Relaxed surfaces of RuAl4 (P-421c)

Miller indices refer to the conventional cell with roughly a = 5.0 Å, c = 6.5 Å. A slab's termination, or an adsorbate's site, needn't be the most stable one. Unless it was free, the lattice is the bulk crystal's, which may come from another functional.

A (101) slab (24 Al and 6 Ru atoms), relaxed in RPBE with the first 12 atoms held:
30
Lattice="4.992 0 0 0 8.25 0 0 0 25.9831" pbc="T T F"
Al 1.221 6.676 10.824
Al 3.717 4.887 11.184
Al 3.059 2.153 11.348
Al 1.275 4.205 12.082
Al 4.429 7.932 12.605
Ru 0 2.209 12.992
Ru 2.496 6.334 12.992
Al 1.933 0.61 13.378
Al 3.771 4.337 13.902
Al 0.563 6.389 14.635
Al 1.221 3.655 14.799
Al 3.717 1.866 15.159
Al 3.674 7.761 7.469
Al 2.581 5.422 8.156
Al 1.125 7.624 8.168
Al 4.056 3.011 8.552
Ru 0.026 5.334 8.974
Ru 2.637 1.092 9.164
Al 1.556 3.387 9.443
Al 3.725 7.321 10.113
Al 0.408 1.152 10.455
Al 2.904 7.391 15.529
Al 1.229 1.221 15.87
Al 4.052 5.156 16.54
Ru 0.141 7.45 16.819
Ru 2.522 3.208 17.009
Al 1.56 5.532 17.431
Al 3.621 0.918 17.815
Al 0.085 3.121 17.827
Al 1.178 0.782 18.514

A (101) slab (24 Al and 6 Ru atoms), relaxed in RPBE with the first 16 atoms held:
30
Lattice="4.992 0 0 0 8.25 0 0 0 25.9831" pbc="T T F"
Al 3.674 7.761 6.219
Al 2.581 5.422 6.906
Al 1.125 7.624 6.918
Al 4.056 3.011 7.302
Ru 0.026 5.334 7.724
Ru 2.637 1.092 7.914
Al 1.556 3.387 8.193
Al 3.725 7.321 8.863
Al 0.408 1.152 9.205
Al 1.221 6.676 9.574
Al 3.717 4.887 9.934
Al 3.059 2.153 10.098
Al 1.275 4.205 10.832
Al 4.429 7.932 11.355
Ru 0 2.209 11.742
Ru 2.496 6.334 11.742
Al 1.934 0.547 11.974
Al 3.768 4.281 12.522
Al 0.321 6.396 13.235
Al 1.214 3.883 13.576
Al 3.501 1.876 13.812
Al 0.995 1.313 14.334
Al 2.64 7.452 14.33
Al 3.862 5.224 15.204
Ru 0.03 7.496 15.445
Ru 2.395 3.23 15.73
Al 1.379 5.559 16.143
Al 3.583 0.978 16.468
Al 4.939 3.212 16.477
Al 1.136 0.893 16.999

A (101) slab with O added as an adsorbate (48 Al, 1 O and 12 Ru atoms), relaxed in RPBE with the first 32 atoms held:
61
Lattice="4.992 8.25 0 -4.992 8.25 0 0 0 25.9831" pbc="T T F"
Al -1.318 7.761 6.219
Al 3.674 7.761 6.219
Al -2.411 5.422 6.906
Al 2.581 5.422 6.906
Al -3.867 7.624 6.918
Al 1.125 7.624 6.918
Al -0.936 3.011 7.302
Al -0.936 11.261 7.302
Ru 0.026 5.334 7.724
Ru 0.026 13.584 7.724
Ru -2.355 9.342 7.914
Ru 2.637 9.342 7.914
Al 1.556 3.387 8.193
Al 1.556 11.637 8.193
Al -1.267 7.321 8.863
Al 3.725 7.321 8.863
Al 0.408 1.152 9.205
Al 0.408 9.402 9.205
Al -3.771 6.676 9.574
Al 1.221 6.676 9.574
Al -1.275 4.887 9.934
Al -1.275 13.137 9.934
Al -1.933 10.403 10.098
Al 3.059 10.403 10.098
Al 1.275 4.205 10.832
Al 1.275 12.455 10.832
Al -0.563 7.932 11.355
Al 4.429 7.932 11.355
Ru 0 2.209 11.742
Ru -2.496 6.334 11.742
Ru 2.496 6.334 11.742
Ru 0 10.459 11.742
Al -3.041 8.811 11.976
Al 1.911 8.806 12.024
Al -1.248 4.262 12.536
Al -1.259 12.498 12.579
Al 0.323 6.373 13.196
Al 0.3 14.619 13.248
Al 1.188 3.86 13.593
Al 1.19 12.098 13.564
Al 3.544 10.086 13.81
Al -1.39 10.031 13.897
Al -2.355 7.431 14.295
Al 2.665 7.407 14.291
Al -3.954 9.551 14.334
Al 1.097 9.569 14.501
Al -1.087 5.229 15.16
Al -1.086 13.434 15.293
Ru 0.004 7.498 15.421
Ru 0.014 15.743 15.469
Ru -2.58 11.469 15.722
Ru 2.453 11.528 15.674
Al 1.395 5.592 16.161
Al 1.442 13.844 16.164
Al -0.033 3.224 16.449
Al 3.542 9.264 16.487
Al -1.377 9.223 16.597
Al 0.083 11.425 16.613
Al -3.87 9.154 16.983
Al 1.137 8.79 17.191
O -0.11 10.015 17.787

A (101) slab with O added as an adsorbate (48 Al, 1 O and 12 Ru atoms), relaxed in RPBE with the first 32 atoms held:
61
Lattice="4.992 8.25 0 -4.992 8.25 0 0 0 25.9831" pbc="T T F"
Al -1.318 7.761 6.219
Al 3.674 7.761 6.219
Al -2.411 5.422 6.906
Al 2.581 5.422 6.906
Al -3.867 7.624 6.918
Al 1.125 7.624 6.918
Al -0.936 3.011 7.302
Al -0.936 11.261 7.302
Ru 0.026 5.334 7.724
Ru 0.026 13.584 7.724
Ru -2.355 9.342 7.914
Ru 2.637 9.342 7.914
Al 1.556 3.387 8.193
Al 1.556 11.637 8.193
Al -1.267 7.321 8.863
Al 3.725 7.321 8.863
Al 0.408 1.152 9.205
Al 0.408 9.402 9.205
Al -3.771 6.676 9.574
Al 1.221 6.676 9.574
Al -1.275 4.887 9.934
Al -1.275 13.137 9.934
Al -1.933 10.403 10.098
Al 3.059 10.403 10.098
Al 1.275 4.205 10.832
Al 1.275 12.455 10.832
Al -0.563 7.932 11.355
Al 4.429 7.932 11.355
Ru 0 2.209 11.742
Ru -2.496 6.334 11.742
Ru 2.496 6.334 11.742
Ru 0 10.459 11.742
Al -3.043 8.817 11.967
Al 1.908 8.846 12.122
Al -1.272 12.479 12.536
Al -1.312 4.193 12.606
Al 0.302 6.332 13.182
Al 0.308 14.598 13.216
Al 1.194 3.834 13.579
Al 1.126 11.991 13.579
Al -1.285 9.981 13.859
Al 3.638 9.955 13.945
Al -2.351 7.393 14.251
Al 2.652 7.384 14.288
Al -3.845 9.554 14.36
Al 1.198 9.528 14.765
Al -1.101 5.229 15.194
Al -1.096 13.439 15.202
Ru -0.012 15.792 15.421
Ru 0.026 7.447 15.458
Ru 2.467 11.551 15.656
Ru -2.538 11.414 15.763
Al 1.41 5.468 16.131
Al 1.399 13.866 16.097
Al -0.057 3.14 16.416
Al -1.383 9.188 16.489
Al 0.084 11.435 16.484
Al 3.403 9.243 16.788
Al -3.878 9.085 17.001
Al 0.986 8.09 17.493
O 2.475 8.589 18.157

A (101) slab (48 Al and 12 Ru atoms), relaxed in RPBE with the first 32 atoms held:
60
Lattice="4.992 8.25 0 -4.992 8.25 0 0 0 25.9831" pbc="T T F"
Al -1.318 7.761 6.219
Al 3.674 7.761 6.219
Al -2.411 5.422 6.906
Al 2.581 5.422 6.906
Al -3.867 7.624 6.918
Al 1.125 7.624 6.918
Al -0.936 3.011 7.302
Al -0.936 11.261 7.302
Ru 0.026 5.334 7.724
Ru 0.026 13.584 7.724
Ru -2.355 9.342 7.914
Ru 2.637 9.342 7.914
Al 1.556 3.387 8.193
Al 1.556 11.637 8.193
Al -1.267 7.321 8.863
Al 3.725 7.321 8.863
Al 0.408 1.152 9.205
Al 0.408 9.402 9.205
Al -3.771 6.676 9.574
Al 1.221 6.676 9.574
Al -1.275 4.887 9.934
Al -1.275 13.137 9.934
Al -1.933 10.403 10.098
Al 3.059 10.403 10.098
Al 1.275 4.205 10.832
Al 1.275 12.455 10.832
Al -0.563 7.932 11.355
Al 4.429 7.932 11.355
Ru 0 2.209 11.742
Ru -2.496 6.334 11.742
Ru 2.496 6.334 11.742
Ru 0 10.459 11.742
Al -3.058 8.796 11.971
Al 1.934 8.796 11.973
Al -1.226 4.278 12.52
Al -1.227 12.528 12.521
Al 0.321 6.391 13.231
Al 0.32 14.641 13.232
Al 1.213 3.878 13.575
Al 1.212 12.13 13.576
Al -1.491 10.12 13.81
Al 3.501 10.121 13.81
Al -2.353 7.448 14.329
Al 2.64 7.448 14.332
Al -3.997 9.558 14.33
Al 0.996 9.558 14.334
Al -1.131 5.219 15.201
Al -1.129 13.468 15.204
Ru 0.031 7.486 15.443
Ru 0.033 15.737 15.443
Ru -2.597 11.472 15.729
Ru 2.395 11.474 15.728
Al 1.38 5.55 16.14
Al 1.381 13.802 16.145
Al -0.054 3.205 16.471
Al -1.406 9.221 16.464
Al 3.584 9.22 16.467
Al -0.052 11.454 16.471
Al -3.853 9.138 16.992
Al 1.139 9.134 16.996
